Relaxed structures: TiF2Br2

In TiF2Br2, every F atom was replaced by H or Cl. Each began in the structure of TiF2Br2, and the atoms and the lattice relaxed within its symmetry.

TiF2Br2 (Cmmm), unstable to distortion according to a learned potential, relaxed in PBE+D3(BJ) (VASP):
{"group": "Cmmm", "cell": {"a": 3.911, "b": 16.064, "c": 3.907}, "sites": [["Br", "4j", 0, 0.3504, 0.5], ["F", "2b", 0, 0.5, 0], ["F", "2d", 0, 0, 0.5], ["Ti", "2c", 0, 0.5, 0.5]]}

TiH2Br2 (Cmmm), unstable to distortion according to a learned potential, relaxed in PBE+D3(BJ) (VASP):
{"group": "Cmmm", "cell": {"a": 3.708, "b": 16.087, "c": 3.703}, "sites": [["Br", "4j", 0, 0.354, 0.5], ["H", "2b", 0, 0.5, 0], ["H", "2d", 0, 0, 0.5], ["Ti", "2c", 0, 0.5, 0.5]]}

TiCl2Br2 (Cmmm), unstable to distortion according to a learned potential, relaxed in PBE+D3(BJ) (VASP):
{"group": "Cmmm", "cell": {"a": 4.816, "b": 15.266, "c": 4.8}, "sites": [["Br", "4j", 0, 0.3426, 0.5], ["Cl", "2b", 0, 0.5, 0], ["Cl", "2d", 0, 0, 0.5], ["Ti", "2c", 0, 0.5, 0.5]]}
